Relaxed structures: amorphous Si52Al28B20 oxide

A learned potential made each cell by melting and quenching, and DFT then relaxed it at 0 K.

A cell of the glass, with its volume free (Al10B8O65Si19), relaxed in r2SCAN+rVV10:
102
Lattice="11.1481 0 0 0 11.1481 0 0 0 11.1481" pbc="T T T"
B 8.231 3.674 0.052
O 1.354 4.884 0.059
Al 9.486 7.132 0.079
O 10.226 0.171 0.234
B 3.978 0.324 0.234
O 7.635 0.381 0.491
Si 8.974 1.25 0.729
O 5.693 5.838 0.755
O 9.912 8.637 1.012
O 9.553 5.892 1.246
O 7.59 3.655 1.276
Al 10.983 10.087 1.453
O 3.968 0.075 1.56
Si 1.861 4.829 1.588
O 1.491 10.154 1.622
O 3.199 5.673 1.736
O 2.009 3.25 1.932
Si 4.754 6.205 2.003
B 9.105 9.149 2.138
O 9.01 1.711 2.277
O 4.721 7.795 2.27
O 0.653 5.33 2.545
O 7.888 8.759 2.503
Si 2.688 10.767 2.509
Si 10.189 5.483 2.648
Si 8.229 3.128 2.664
O 9.808 10.162 2.727
O 2.14 0.97 3.237
O 9.43 4.111 3.154
Si 2.493 2.523 3.282
O 4.078 2.851 3.335
O 5.14 5.536 3.444
O 6.95 2.881 3.628
O 3.198 9.757 3.599
O 10.067 6.705 3.734
Al 4.425 8.593 3.75
Si 5.434 2.661 4.224
Al 7.584 9.227 4.179
O 7.925 6.044 4.349
B 8.916 7.033 4.384
O 1.575 3.112 4.543
O 5.829 9.363 4.536
O 5.306 1.195 4.819
O 3.778 7.347 4.978
O 8.67 8.183 5.023
O 7.703 10.801 5.019
Al 4.753 5.73 5.112
O 5.233 3.831 5.372
B 7.33 5.645 5.479
Al 5.878 10.912 5.55
B 8.345 0.529 5.847
Si 0.755 3.564 5.824
O 10.292 3.801 5.849
O 9.642 0.804 5.965
O 6.247 6.317 6.015
B 3.018 7.972 5.99
O 7.776 4.528 6.13
O 3.107 9.311 6.226
O 1.387 4.846 6.492
O 7.356 1.131 6.65
O 3.946 5.281 6.766
O 2.171 7.237 6.775
Si 9.136 4.281 6.907
O 0.738 2.344 7.016
Al 4.739 3.651 7.054
O 5.178 10.635 7.124
O 3.354 2.647 7.267
Si 2.466 5.751 7.275
Al 10.241 1.609 7.36
Si 4.15 9.464 7.505
O 4.776 8.008 7.564
Al 6.184 7.062 7.713
O 8.862 2.841 7.765
O 9.422 5.588 7.79
Si 2.099 2.111 8.049
Si 7.29 2.095 7.962
O 6.095 3.108 7.952
O 7.534 8.144 8.016
O 1.95 0.543 8.24
O 10.277 0.7 8.779
O 2.314 5.485 8.848
B 10.217 5.658 8.936
O 3.296 9.624 8.897
O 5.992 5.924 8.95
O 11.007 4.522 9.064
O 7.283 1.151 9.245
O 1.825 2.935 9.407
Si 7.815 8.714 9.465
Si 2.205 10.647 9.452
O 9.255 9.519 9.595
Si 1.353 4.47 9.687
O 10.299 6.708 9.752
Si 10.381 10.645 9.785
O 6.676 9.785 9.922
O 0.734 10.021 9.857
O 7.973 4.641 10.325
Si 6.634 0.179 10.375
Al 6.701 5.887 10.501
O 7.832 7.467 10.583
O 2.789 0.325 10.694
O 5.131 0.617 10.699
O 9.083 2.573 10.931

A cell of the glass, with its volume free (Al11B7O65Si19), relaxed in r2SCAN+rVV10:
102
Lattice="10.8429 0 0 0 10.8429 0 0 0 10.8429" pbc="T T T"
O 6.047 4.819 0.039
Al 7.986 0.262 0.317
B 1.307 7.138 0.272
O 9.455 9.746 0.327
O 6.752 1.729 0.369
O 9.587 1.635 0.804
O 4.357 0.199 1.275
Al 3.656 6.635 1.435
Si 8.608 6.474 1.529
O 1.996 7.37 1.467
O 7.425 7.597 1.718
O 4.752 7.922 1.865
O 9.898 7.372 1.962
O 7.923 10.54 1.972
Al 9.456 9.199 2.105
O 1.943 0.505 2.369
Si 9.867 2.15 2.365
O 0.188 3.244 2.368
O 8.384 5.204 2.447
O 4.017 5.316 2.484
O 0.375 9.28 2.519
Si 3.561 0.419 2.636
Si 6.1 7.775 2.661
O 8.475 2.706 2.941
Al 0.69 7.369 2.892
O 1.008 5.643 3.032
O 10.287 0.786 3.102
Si 0.768 10.679 3.241
O 3.872 1.869 3.352
O 6.193 4.008 3.415
Si 7.8 4.078 3.471
Si 7.611 10.246 3.526
Si 0.867 4.167 3.563
O 6.289 9.167 3.607
Si 5.079 5.182 3.656
O 6.031 6.558 3.727
O 3.752 10.074 3.716
O 8.844 9.273 3.796
O 2.202 3.413 4.056
O 7.158 0.742 4.263
B 2.956 2.302 4.292
O 0.594 7.729 4.596
O 10.649 4.134 4.816
Al 4.949 9.556 4.811
O 1.06 10.535 4.803
O 8.309 4.5 4.957
O 4.361 5.15 5.112
B 9.606 4.915 5.226
O 2.772 1.566 5.444
Si 6.501 1.13 5.724
O 4.761 8.114 5.836
O 5.747 2.552 5.909
O 9.776 6.092 5.884
Si 10.66 7.463 5.941
Si 1.926 0.311 6.012
O 5.528 10.696 5.963
Al 4.601 6.387 6.261
O 9.625 8.649 6.436
O 2.785 9.991 6.723
O 7.737 1.203 6.763
O 0.868 0.89 7.11
O 5.835 5.392 7.23
O 0.9 7.285 7.168
Al 5.442 3.563 7.271
O 7.567 7.321 7.324
Al 3.82 8.76 7.257
O 3.248 6.999 7.358
B 1.932 6.562 7.64
Si 8.573 8.551 7.651
O 3.896 3.399 8.021
O 7.489 9.7 8.064
Si 6.968 6.137 8.205
Al 7.231 1.49 8.353
O 1.8 5.445 8.385
O 4.862 8.987 8.604
Si 0.961 0.975 8.703
O 6.543 3.092 8.664
O 8.21 5.214 8.675
O 5.728 0.611 8.856
O 9.491 8.383 8.969
Si 6.139 9.85 8.964
O 2.474 1.339 9.155
O 0.051 2.214 9.264
Si 3.262 2.757 9.341
O 0.404 10.445 9.345
O 8.534 1.147 9.524
O 6.122 6.689 9.456
B 1.816 5.054 9.693
B 8.668 5.036 9.946
Si 10.444 9.2 9.977
Si 9.572 2.276 10.142
O 2.264 3.825 10.051
O 9.033 3.768 10.324
O 4.468 2.381 10.4
Al 6.08 3.182 10.422
B 5.383 5.911 10.355
O 0.715 8.177 10.5
O 4.109 6.239 10.639
O 6.553 10.04 10.559
O 1.276 5.86 10.66
Al 5.298 0.741 10.81
O 8.777 6.072 10.819

A cell of the glass, with its volume free (Al9B7O62Si19), relaxed in r2SCAN+rVV10:
97
Lattice="10.808 0 0 0 10.808 0 0 0 10.808" pbc="T T T"
O 0.672 0.303 0.059
O 6.363 0.135 0.317
O 8.959 1.015 0.426
O 10.302 5.126 0.619
O 2.796 4.337 0.672
O 6.935 2.695 0.922
Si 7.461 1.217 1.024
Al 3.906 5.637 0.997
Al 5.41 9.508 1.142
Si 10.312 0.504 1.152
Al 7.063 4.373 1.364
O 5.333 4.905 1.838
O 3.165 6.981 1.819
O 6.34 8.25 1.844
O 3.603 9.362 1.812
B 2.684 8.191 1.873
O 10.012 9.898 1.878
O 9.852 7.26 2.03
O 1.41 8.596 2.036
Si 9.918 5.613 2.112
O 0.115 1.612 2.202
O 8.45 4.92 2.404
Si 10.667 8.555 2.507
O 7.649 0.728 2.568
O 2.705 0.98 2.801
O 5.249 10.756 2.796
Si 3.627 10.503 3.038
B 5.229 4.242 3.108
O 0.154 5.223 3.241
Si 1.237 1.496 3.357
Si 6.574 7.937 3.423
O 6.463 3.922 3.575
O 4.049 3.98 3.649
Si 6.721 0.032 3.658
O 7.474 6.729 3.892
O 7.162 9.353 4.028
O 1.457 2.915 4.125
O 5.07 7.774 4.075
O 10.686 8.686 4.127
Al 7.708 5.008 4.19
O 0.767 0.371 4.378
O 3.357 9.784 4.433
Al 0.384 4.33 4.7
O 6.479 0.937 4.933
Al 2.992 3.57 4.93
O 9.147 4.208 4.926
Si 0.02 9.959 5.101
Si 4.176 8.558 5.157
O 2.08 5.119 5.255
O 9.352 10.5 5.527
O 3.067 7.567 5.724
O 6.922 5.274 6.015
B 6.944 1.467 6.091
O 5.144 9.29 6.229
O 3.453 2.613 6.252
O 0.205 3.923 6.442
Si 2.524 6.208 6.391
O 0.862 9.643 6.44
O 6.23 2.532 6.573
Si 9.491 4.35 6.573
O 9.319 6.02 6.739
O 7.376 7.91 6.718
B 9.012 0.193 6.758
O 7.939 1.008 6.862
Si 7.766 6.383 6.92
O 3.796 5.548 7.167
Al 4.644 2.232 7.404
Al 6.759 4.065 7.399
O 1.356 6.646 7.412
Si 6.14 8.728 7.388
O 8.466 3.632 7.564
Si 0.436 10.114 7.936
O 9.757 10.769 7.875
B 3.934 4.599 8.131
O 5.125 3.883 8.193
O 5.209 7.682 8.201
O 7.229 5.763 8.388
O 6.741 9.819 8.366
O 1.459 0.449 8.475
O 4.834 0.981 8.522
Si 1.301 7.434 8.828
O 0.385 8.767 8.818
O 2.895 4.216 8.896
O 2.781 7.953 9.225
Al 5.683 10.66 9.436
O 9.237 6.175 9.55
B 7.948 5.684 9.628
Si 4.348 7.743 9.556
Si 1.453 1.296 9.858
O 0.88 2.856 9.885
O 0.746 6.437 9.964
Si 2.412 3.432 10.241
O 2.939 1.833 10.349
B 10.346 5.904 10.313
O 4.849 9.188 10.27
O 4.575 6.432 10.409
O 7.342 5.175 10.669

A cell of the glass, with its volume free (Al11B7O65Si19), relaxed in r2SCAN+rVV10:
102
Lattice="11.1089 0 0 0 11.1089 0 0 0 11.1089" pbc="T T T"
O 3.276 5.035 0.339
Al 5.836 8.865 0.269
O 4.088 8.492 0.44
O 5.604 3.914 0.483
O 5.966 10.611 0.524
O 1.201 3.673 0.569
O 0.065 7.948 0.634
Si 0.201 9.558 0.592
B 2.254 0.445 0.652
Si 10.678 3.809 0.74
Al 3.212 6.868 0.656
B 4.965 0.535 0.779
B 2.444 4.051 0.797
O 9.857 2.391 0.906
O 1.76 9.932 0.99
O 3.674 11.013 0.961
Si 8.305 2.045 1.244
O 10.451 10.512 1.522
Si 4.615 4.564 1.57
Si 3.251 9.402 1.603
O 1.689 1.149 1.675
O 3.248 3.461 1.838
O 4.66 6.208 1.801
O 6.558 8.663 1.873
O 8.192 0.521 2.028
O 5.5 1.107 2.056
O 10.509 4.656 2.132
O 2.483 7.833 2.055
O 7.806 3.098 2.339
O 7.155 5.766 2.267
Al 6.502 10.53 2.34
Al 6.116 7.109 2.662
Al 2.186 2.265 2.805
Si 9.568 10.941 2.766
O 5.462 3.925 3.006
Si 7.14 4.383 3.034
O 4.083 9.619 2.961
O 1.454 5.88 3.315
O 0.132 8.195 3.295
Si 0.38 4.669 3.446
Si 1.598 7.5 3.405
O 9 9.563 3.401
Al 5.173 2.128 3.5
O 1.091 3.272 3.612
O 10.277 0.845 3.775
O 3.466 1.827 3.913
O 9.025 6.977 4.025
Si 9.85 8.368 4.108
O 6.3 10.365 4.103
O 5.627 7.529 4.234
O 7.912 4.59 4.441
Al 5.017 9.115 4.395
O 2.36 8.114 4.641
O 10.595 4.954 4.807
O 6.101 1.877 4.856
Si 9.07 5.618 4.892
O 2.321 11.106 4.882
B 2.98 1.133 5.096
Si 9.918 1.075 5.41
Al 6.758 0.408 5.459
O 8.439 0.563 5.538
O 10.15 8.728 5.624
Al 2.411 9.529 5.655
O 10.221 2.565 5.865
O 4.176 9.553 5.962
O 10.868 0.089 6.268
O 3.229 1.74 6.265
O 9.068 5.912 6.456
O 1.699 3.837 6.601
Al 11.102 3.79 6.648
Si 10.879 9.66 6.744
O 1.312 9.274 6.94
O 6.211 10.757 6.924
O 4.312 4.092 7.025
Si 3.012 3.103 7.153
O 6.877 4.722 7.196
Si 4.892 10.029 7.426
Si 7.981 5.826 7.63
O 7.264 7.254 7.795
Si 5.5 4.508 8.018
O 10.047 9.39 8.095
O 10.575 4.204 8.228
O 5.046 8.594 8.176
O 3.981 10.935 8.378
O 3.008 2.605 8.677
Si 5.959 7.406 8.746
O 5.202 5.937 8.777
O 8.679 5.412 9.019
O 5.843 3.299 9.084
B 9.841 4.709 9.223
B 10.685 8.994 9.22
Al 3.379 1.086 9.377
O 11.104 7.694 9.388
O 6.425 7.79 10.23
O 10.943 9.954 10.18
O 2.103 0.738 10.458
Si 5.945 2.725 10.563
O 10.152 4.575 10.57
O 1.898 6.923 10.617
B 0.678 7.436 10.568
O 4.819 1.499 10.728
O 7.384 2.097 11.022

A cell of the glass, with its volume free (Al11B7O65Si19), relaxed in r2SCAN+rVV10:
102
Lattice="10.959 0 0 0 10.959 0 0 0 10.959" pbc="T T T"
O 6.305 4.603 0.103
B 1.607 1.531 0.189
O 2.988 1.465 0.317
O 2.144 8.147 0.393
B 5.542 3.416 0.563
O 7.462 9.785 0.718
Si 8.235 8.392 0.773
B 2.033 9.474 0.79
Al 3.574 7.15 0.897
O 0.486 4.997 1.079
Si 7.445 5.572 1.081
O 3.456 5.464 1.223
Si 6.235 10.686 1.227
O 7.263 7.149 1.297
O 0.951 1.679 1.411
O 9.486 8.426 1.788
O 2.722 10.034 1.842
O 5.494 3.221 1.892
O 6.783 1.026 2.034
O 7.834 4.639 2.265
O 5.399 9.813 2.291
O 3.869 7.732 2.526
O 2.68 3.446 2.575
Si 3.929 9.295 2.621
Si 1.421 2.455 2.723
Si 3.121 5.022 2.748
Al 0.276 5.154 2.778
Si 5.884 2.025 2.967
O 0.052 3.345 3.188
O 9.771 6.144 3.17
Si 9.857 7.833 3.244
O 1.794 5.7 3.4
O 4.606 1.26 3.531
O 0.386 8.182 3.649
O 4.434 5.313 3.689
Al 8.364 5.111 3.87
O 1.826 1.511 4.005
O 6.74 2.565 4.243
O 3.607 9.762 4.194
O 8.694 8.194 4.31
Al 3.336 0.609 4.446
O 6.957 5.823 4.55
B 10.392 3.161 4.623
O 9.309 4 4.774
Si 5.393 5.934 4.829
O 8.86 10.483 4.862
O 10.274 1.787 5.04
O 5.135 7.568 5.215
B 8.374 9.224 5.166
Al 0.854 7.776 5.282
O 0.727 3.683 5.366
O 3.408 3.223 5.536
Si 3.863 8.665 5.475
B 6.814 2.293 5.614
Al 1.909 2.353 5.736
O 2.529 7.884 5.7
Si 9.22 0.805 5.785
O 0.064 6.282 5.757
O 2.808 0.727 6.087
O 7.873 1.622 6.158
O 5.043 5.198 6.228
O 7.579 9.001 6.239
O 0.068 9.056 6.16
Si 0.543 4.937 6.417
O 5.84 2.694 6.476
Si 4.554 3.682 6.539
O 4.67 9.585 6.496
Al 6.039 8.524 6.775
O 9.905 0.211 7.193
O 1.943 5.235 7.182
Si 10.93 9.93 7.446
O 1.479 2.255 7.499
O 10.522 4.138 7.493
Al 2.52 0.809 7.813
O 3.931 3.764 8.066
O 1.366 10.462 8.124
O 9.247 6.49 8.219
O 5.666 7.719 8.235
Al 9.224 4.775 8.518
Si 2.888 4.934 8.46
O 10.81 8.785 8.745
Al 0.583 3.007 8.828
O 7.579 4.135 8.82
O 3.154 8.661 8.837
O 3.863 0.909 8.857
O 3.639 6.169 9.068
Si 4.369 7.648 9.19
Si 9.918 7.468 9.279
Al 1.654 9.202 9.47
O 1.728 4.416 9.58
O 10.299 4.038 9.832
O 0.979 1.783 9.976
B 7.352 4.642 10.006
O 0.165 6.606 9.987
Si 4.281 1.264 10.346
O 8.835 8.115 10.266
O 5.129 2.679 10.497
Si 0.438 5.085 10.487
O 8.306 5.433 10.642
O 4.792 7.69 10.745
O 1.365 10.244 10.858
O 5.283 0.136 10.95
